Relaxed crystal structures

BaFe2Se3 (Pm), relaxed in r2SCAN+rVV10:
{"group": "Pm", "cell": {"a": 7.526, "b": 5.403, "c": 7.591, "beta": 106.54}, "sites": [["Ba", "1a", 0, 0, 0], ["Ba", "1b", 0.3607, 0.5, 0.6459], ["Fe", "2c", 0.5244, 0.234, 0.2003], ["Fe", "2c", 0.8362, 0.2366, 0.457], ["Se", "1a", 0.102, 0, 0.4536], ["Se", "1a", 0.4504, 0, 0.9199], ["Se", "1a", 0.5674, 0, 0.4957], ["Se", "1b", 0.2673, 0.5, 0.1927], ["Se", "1b", 0.7815, 0.5, 0.1848], ["Se", "1b", 0.912, 0.5, 0.7267]]}

FeSe2 (Pa-3), relaxed in r2SCAN+rVV10:
{"group": "Pa-3", "cell": {"a": 5.748}, "sites": [["Fe", "4a", 0, 0, 0], ["Se", "8c", 0.3772, 0.3772, 0.3772]]}

FeSe2 (Pnnm), relaxed in r2SCAN+rVV10:
{"group": "Pnnm", "cell": {"a": 4.765, "b": 5.739, "c": 3.569}, "sites": [["Fe", "2a", 0, 0, 0], ["Se", "4g", 0.2134, 0.3694, 0]]}

FeSe2 (Pbca), relaxed in r2SCAN+rVV10:
{"group": "Pbca", "cell": {"a": 5.744, "b": 5.835, "c": 11.497}, "sites": [["Fe", "8c", -0.0003, 0.1715, 0.1276], ["Se", "8c", 0.8761, 0.551, 0.1828], ["Se", "8c", 0.1298, 0.8084, 0.0669]]}

FeSe2 (P21/c), relaxed in r2SCAN+rVV10:
{"group": "P2_1/c", "cell": {"a": 8.876, "b": 5.745, "c": 5.803, "beta": 103.5}, "sites": [["Fe", "4e", 0.1694, -0.0002, 0.8874], ["Fe", "2d", 0.5, 0, 0.5], ["Se", "4e", 0.0893, 0.1299, 0.2235], ["Se", "4e", 0.2458, 0.876, 0.5361], ["Se", "4e", 0.4198, 0.1231, 0.0939]]}

FeSe (I-4m2), relaxed in r2SCAN+rVV10:
{"group": "I-4m2", "cell": {"a": 3.867, "c": 5.88}, "sites": [["Fe", "2a", 0, 0, 0], ["Se", "2c", 0, 0.5, 0.25]]}
